Relaxed point defects in Ag2CdGeSe2Te2 (C2)

Each is one defect in a periodic cell, named by the atoms that it adds and removes. Nearby atoms may have rearranged, and its site needn't be the most stable one. Unless it was free, the lattice is the bulk crystal's, which may come from another functional.

Ag in place of one Cd atom (Ag33Cd15Ge16Se32Te32, charge -1), relaxed in r2SCAN:
128
Lattice="-8.8411 -11.9339 -8.7708 8.8411 -11.9339 8.7708 -8.9666 -11.9339 8.8982" pbc="T T T"
Te -8.761 -13.58 -6.625
Ag -6.669 -9.144 -6.582
Se -6.639 -16.425 -4.585
Cd -4.399 -17.899 -4.365
Ag -8.875 -17.811 -4.344
Se -6.649 -10.444 -4.154
Se -11.107 -16.421 -4.114
Te -4.358 -13.57 -2.253
Te -8.797 -19.565 -2.204
Ag -6.655 -15.134 -2.153
Ge -2.237 -15.084 -2.159
Ag -2.213 -9.172 -2.191
Ge -6.665 -9.104 -2.159
Te -4.521 -19.565 -2.097
Ge -11.111 -15.065 -2.126
Te -8.974 -13.587 -2.086
Te -4.53 -7.619 -2.122
Te -13.438 -19.563 -2.04
Se -6.679 -22.391 -0.168
Se -2.221 -16.439 -0.217
Se -6.678 -10.448 -0.161
Se -2.227 -4.484 -0.199
Se -15.573 -22.381 -0.121
Se -11.122 -16.421 -0.14
Cd -4.442 -23.857 0.045
Ag 0.001 -23.755 0
Ag -0.015 -17.859 0.009
Ag -4.441 -17.788 0.031
Cd -4.457 -11.943 0.027
Ag -0.001 -11.863 0.003
Cd -0.001 -5.967 0
Ag -8.903 -23.787 0.069
Cd -8.906 -17.907 0.065
Se -2.23 -10.458 0.238
Se -11.129 -22.394 0.301
Se -2.235 -22.382 0.252
Se -6.689 -16.424 0.271
Te 0.09 -13.607 2.144
Te -8.826 -25.523 2.216
Ge -2.203 -21.021 2.249
Te -13.286 -19.564 2.225
Te -4.366 -19.566 2.171
Te -0.114 -19.529 2.193
Ag -2.238 -15.153 2.172
Te -8.831 -13.59 2.217
Ag 2.216 -9.17 2.201
Ge -2.245 -9.105 2.226
Te -4.377 -7.614 2.189
Ag -2.241 -3.191 2.235
Ge 2.211 -3.134 2.198
Te -4.566 -25.524 2.309
Ag -6.679 -21.095 2.264
Ge -11.151 -21.039 2.289
Te -9.01 -19.563 2.336
Ag -11.15 -15.134 2.291
Ge -6.694 -15.067 2.256
Te -4.554 -13.595 2.303
Ag -6.698 -9.158 2.264
Te -0.107 -7.622 2.275
Te -13.459 -25.523 2.356
Se -2.27 -22.399 4.235
Se -6.701 -16.421 4.247
Se 2.192 -16.409 4.186
Se -2.248 -10.455 4.217
Se -6.724 -28.347 4.267
Se -11.159 -22.392 4.28
Cd -0.037 -23.851 4.419
Cd -4.464 -17.903 4.424
Ag -0.03 -17.851 4.36
Cd 4.398 -17.901 4.367
Cd -0.027 -11.953 4.402
Ag -4.477 -11.849 4.449
Ag 4.425 -11.84 4.402
Ag -8.933 -29.783 4.544
Cd -4.505 -29.833 4.477
Cd -8.944 -23.887 4.504
Ag -13.391 -23.775 4.5
Ag -4.494 -23.784 4.454
Ag -8.933 -17.813 4.476
Se -2.243 -16.419 4.639
Se 2.191 -10.46 4.623
Se -11.159 -28.346 4.72
Se -6.721 -22.391 4.687
Se -11.169 -16.428 4.717
Se -6.699 -10.463 4.668
Te 4.496 -13.589 6.546
Te -4.411 -25.528 6.601
Ag -2.265 -21.094 6.644
Te -8.858 -19.56 6.626
Te 0.05 -19.545 6.554
Ge -2.268 -15.08 6.633
Ag 2.178 -15.14 6.609
Te -4.399 -13.591 6.594
Ag -2.284 -9.163 6.648
Ge 2.185 -9.107 6.612
Te -8.846 -31.456 6.715
Ag -6.72 -27.089 6.747
Ge -6.718 -21.04 6.676
Te -4.589 -19.547 6.715
Ge -11.174 -15.069 6.704
Ag -6.721 -15.126 6.674
Te -0.139 -13.588 6.692
Ge -6.761 -9.085 6.653
Te -9.054 -25.542 6.762
Te -9.043 -13.58 6.753
Se -2.283 -16.419 8.634
Se -6.739 -22.391 8.667
Ag -0.063 -23.781 8.837
Cd -0.064 -17.912 8.837
Ag 4.381 -17.815 8.803
Ag -4.531 -29.717 8.866
Cd -4.511 -23.875 8.876
Ag -4.509 -17.814 8.873
Cd -4.527 -11.924 8.857
Se 2.155 -16.421 9.043
Se -6.759 -28.381 9.124
Se -2.289 -22.382 9.066
Se -6.741 -16.419 9.101
Te -4.434 -19.555 11.024
Ge 2.144 -15.079 11.041
Ge -6.727 -27.02 11.062
Ge -2.298 -21.038 11.063
Te -0.175 -19.542 11.123
Ag -2.299 -15.14 11.075
Te -4.607 -25.503 11.156
Se -2.318 -22.375 13.059
Cd -0.091 -23.851 13.251
Ag -2.287 -21.072 15.492
